Crystal record: Au2SnSb (P-6m2)

Au2SnSb was derived from Ni2SnSb (P-6m2; itself a constructed crystal) by replacing Ni by Au.

How was it computed?
VASP relaxed the cell in r2SCAN, with PBE PAW potentials (Sn_d, Sb, Au), a 500 eV cutoff, Gaussian smearing of 0.1 eV. That geometry also served for the hybrid HSE06 (VASP) and RPA@r2SCAN (VASP). A copy was also relaxed with PBEsol (GPAW).

Computing times, on virtual CPUs of a shared AMD EPYC server
Method | k-points | One run
r2SCAN (VASP) | 11×11×8 | not given
r2SCAN (GPAW) | 11×11×8 | 2.1 min on 8 CPUs
PBEsol (GPAW) | 11×11×8 | 4.3 min on 2 CPUs
OFR2 (VASP) | 11×11×8 | not given
TPSS (VASP) | 11×11×8 | not given
HSE06 (VASP) | 10×10×6 | not given
RPA@r2SCAN (VASP) | n/a | not given
One run is the wall time to compute the 4-atom cell from scratch, at fixed geometry with those k-points, plus any analysis of its bands, orbitals and charges, which differs between methods. HSE06 (VASP) takes its exact exchange from every second k-point along each axis. The RPA's time for a cell covers about twenty starts of its program, on the primitive cell and several k-meshes, which count as one run.

The RPA's numerical error is about 5 meV per atom in a crystal with a clear gap and 15 in one without, or at times three times that, so it doesn't resolve smaller differences. The Fermi velocity is from interpolated bands, which at times puts it 10 to 20% too low. HSE06 tends to make a metal's bands too wide and its moments too large, so a GGA is often nearer to measurement. The density of states is a broadened average over interpolated bands, and can be 20% or more from the value at the Fermi level itself.

Where are the atoms?
The crystal is hexagonal (P-6m2). Its primitive cell in fractional coordinates:
a, b, c = 4.399, 4.399, 5.598 Å; α, β, γ = 90°, 90°, 120°
Au 0 0 0.2489
Au 0 0 0.7511
Sn 0.3333 0.6667 0
Sb 0.6667 0.3333 0.5

What does the calculation predict?
Property | Method and value
Formation energy (eV/atom) | r2SCAN gives −0.076, PBEsol gives −0.141, RPA@r2SCAN gives −0.038
Volume per atom (Å³) | r2SCAN gives 23.45, PBEsol gives 22.98
Density of states at E_F (states/eV per atom) | r2SCAN gives 0.41, HSE06 gives 0.35, PBEsol gives 0.42
Mean Fermi velocity (10⁵ m/s) | r2SCAN gives 8.5, HSE06 gives 9.7, PBEsol gives 8.3

It has no band gap in r2SCAN. It has none in HSE06 either. Local-orbital vdW-DF2 in the program SIESTA disagrees on the volume per atom, giving 28.48 Å³.

What is known of its stability?
At 0 K, local-orbital vdW-DF2 in the program SIESTA finds no imaginary vibration at the zone centre.